Relaxed surfaces of ZnMg3Te4 (Pmm2)

Miller indices refer to the conventional cell with roughly a = 4.5 Å, b = 9.0 Å, c = 6.3 Å. A slab's termination, or an adsorbate's site, needn't be the most stable one. Unless it was free, the lattice is the bulk crystal's, which may come from another functional.

A (010) slab (6 Mg, 8 Te and 2 Zn atoms), relaxed in r2SCAN+rVV10 with the first 8 atoms held:
16
Lattice="4.4749 0 0 0 6.3667 0 0 0 30.1363" pbc="T T F"
Mg 0 0.01 11.656
Te 2.237 4.739 11.656
Te 0 1.556 13.985
Mg 2.237 3.202 13.967
Zn 0 0.027 16.151
Te 2.237 4.928 16.151
Te 0 1.556 18.318
Mg 2.237 3.202 18.335
Te 2.237 4.846 6.989
Zn 0 5.96 7.733
Mg 2.237 3.259 9.265
Te 0 1.606 9.369
Te 2.237 4.778 20.623
Mg 0 0.062 20.718
Mg 2.237 2.76 22.463
Te 0 1.406 23.135

A (010) slab (12 Mg, 16 Te and 4 Zn atoms), relaxed in r2SCAN+rVV10:
32
Lattice="4.4749 0 0 0 12.7335 0 0 0 32.3026" pbc="T T F"
Te 2.237 11.176 7.006
Zn 0 12.204 7.743
Te 0 7.807 9.114
Mg 2.237 9.385 9.214
Te 0 1.601 9.326
Mg 2.237 3.015 9.923
Mg 0 6.642 11.542
Te 2.237 11.12 11.532
Mg 0 12.72 11.717
Te 2.237 4.942 11.777
Mg 2.237 9.684 13.906
Te 0 1.654 13.965
Mg 2.237 3.315 14.037
Te 0 8.038 13.988
Zn 0 6.511 16.143
Te 2.237 11.409 16.099
Zn 0 0.144 16.16
Te 2.237 5.042 16.204
Te 0 1.671 18.315
Te 0 8.021 18.337
Mg 2.237 9.681 18.266
Mg 2.237 3.317 18.396
Te 2.237 11.309 20.525
Mg 0 6.353 20.585
Mg 0 0.275 20.76
Te 2.237 4.753 20.77
Mg 2.237 9.382 22.38
Te 0 7.968 22.976
Mg 2.237 3.019 23.088
Te 0 1.44 23.189
Zn 0 5.837 24.56
Te 2.237 4.81 25.297

A (100) slab (9 Mg, 12 Te and 3 Zn atoms), relaxed in r2SCAN+rVV10 with the first 8 atoms held:
24
Lattice="6.3667 0 0 0 8.9913 0 0 0 25.5073" pbc="T T F"
Te 4.928 0 11.635
Mg 3.202 2.184 11.635
Te 4.739 4.496 11.635
Mg 3.202 6.807 11.635
Zn 0.027 0 13.872
Te 1.556 2.166 13.872
Mg 0.01 4.496 13.872
Te 1.556 6.825 13.872
Te 4.905 4.496 6.923
Te 5.069 0 7.064
Mg 3.638 2.223 7.666
Mg 3.638 6.768 7.666
Mg 6.324 4.496 9.298
Zn 6.342 0 9.353
Te 1.531 2.175 9.413
Te 1.531 6.816 9.413
Te 4.868 0 16.034
Te 4.696 4.496 16.102
Mg 3.134 2.189 16.206
Mg 3.134 6.802 16.206
Zn 0.461 0 17.742
Mg 0.416 4.496 17.869
Te 1.649 2.144 18.541
Te 1.649 6.848 18.541

A (122) slab (15 Mg, 20 Te and 5 Zn atoms), relaxed in r2SCAN+rVV10 with the first 8 atoms held:
40
Lattice="10.9834 0 0 -3.6906 10.3807 0 0 0 23.4808" pbc="T T F"
Zn 3.662 1.285 11.739
Mg -0.011 3.829 11.701
Te 8.195 3.835 11.654
Te 4.526 6.501 11.694
Mg 7.299 6.483 11.727
Te 0.858 9.167 11.735
Te 0.989 1.234 11.827
Mg 3.635 9.129 11.765
Te 4.474 6.345 6.983
Te 0.792 8.99 6.978
Te 0.798 1.322 7.083
Te 8.166 3.638 7.188
Mg 3.426 0.988 7.737
Mg 7.063 6.074 7.727
Mg 3.403 8.75 7.682
Zn -0.332 3.493 7.858
Mg 0.015 0.087 9.433
Zn 7.315 2.6 9.448
Te 0.869 5.172 9.431
Mg 3.663 5.177 9.354
Mg 0.006 7.845 9.369
Te 8.214 0.094 9.507
Te -2.771 7.829 9.469
Te 4.642 2.569 9.611
Te 4.558 2.598 13.87
Mg 7.338 2.598 14.049
Te 0.864 5.187 13.963
Mg 3.645 5.239 14.044
Te -2.753 7.877 13.962
Te 4.687 10.375 14.019
Zn 0.081 0.02 14.068
Mg 0.037 7.843 14.084
Zn 3.464 8.731 15.617
Mg 3.443 0.905 15.692
Mg -0.292 3.461 15.748
Mg 7.049 6.193 15.764
Te 0.811 1.049 16.369
Te 8.087 3.777 16.438
Te 4.423 6.477 16.399
Te 1.022 8.988 16.4

A (001) slab (12 Mg, 16 Te and 4 Zn atoms), relaxed in r2SCAN+rVV10 with the first 12 atoms held:
32
Lattice="8.9498 0 0 0 8.9913 0 0 0 27.0704" pbc="T T F"
Te 2.237 4.496 11.889
Te 6.712 4.496 11.889
Te 2.237 0 12.077
Te 6.712 0 12.077
Zn 0 0 13.544
Zn 4.475 0 13.544
Mg 0 4.496 13.527
Mg 4.475 4.496 13.527
Te 0 2.166 15.073
Te 4.475 2.166 15.073
Te 0 6.825 15.073
Te 4.475 6.825 15.073
Zn 4.475 0 8.508
Te 4.475 2.435 8.616
Te 4.475 6.557 8.616
Te 0 2.05 8.717
Te 0 6.941 8.717
Mg 0 4.496 9.737
Mg 2.25 2.114 10.286
Mg 6.7 2.114 10.286
Mg 2.25 6.877 10.286
Mg 6.7 6.877 10.286
Mg 2.158 2.19 16.781
Mg 6.792 2.19 16.781
Mg 2.158 6.801 16.781
Mg 6.792 6.801 16.781
Mg 4.475 4.496 17.262
Te 2.049 4.496 18.283
Te 6.901 4.496 18.283
Zn 0 0 18.539
Te 2.442 0 18.498
Te 6.508 0 18.498

A (100) slab (18 Mg, 24 Te and 6 Zn atoms), relaxed in r2SCAN+rVV10:
48
Lattice="8.9913 0 0 0 12.7335 0 0 0 27.7448" pbc="T T F"
Te 2.136 11.091 6.949
Te 6.855 11.091 6.949
Mg 4.496 12.15 7.73
Zn 0 12.206 7.744
Te 4.496 7.946 9.123
Mg 2.18 9.416 9.22
Mg 6.811 9.416 9.22
Te 4.496 1.706 9.326
Te 0 7.737 9.283
Te 0 1.533 9.416
Mg 2.205 3.016 9.993
Mg 6.786 3.016 9.993
Mg 4.496 6.641 11.479
Te 2.173 11.236 11.484
Te 6.818 11.236 11.484
Zn 0 6.624 11.579
Mg 4.496 0.036 11.687
Zn 0 12.724 11.704
Te 2.182 5.027 11.766
Te 6.81 5.027 11.766
Te 0 1.584 13.835
Mg 2.199 9.681 13.774
Mg 6.793 9.681 13.774
Te 4.496 1.745 13.867
Te 0 7.951 13.909
Te 4.496 8.111 13.877
Mg 2.199 3.314 13.971
Mg 6.793 3.314 13.971
Zn 0 6.358 16.041
Te 2.182 11.394 15.978
Te 6.81 11.394 15.978
Mg 4.496 6.402 16.058
Zn 0 0.257 16.166
Mg 4.496 0.274 16.266
Te 2.173 4.869 16.261
Te 6.818 4.869 16.261
Mg 2.205 9.383 17.752
Mg 6.786 9.383 17.752
Te 0 7.899 18.329
Te 4.496 8.073 18.418
Te 0 1.37 18.462
Mg 2.18 3.049 18.525
Mg 6.811 3.049 18.525
Te 4.496 1.579 18.622
Zn 0 5.84 20.001
Mg 4.496 5.783 20.014
Te 2.136 4.724 20.796
Te 6.855 4.724 20.796
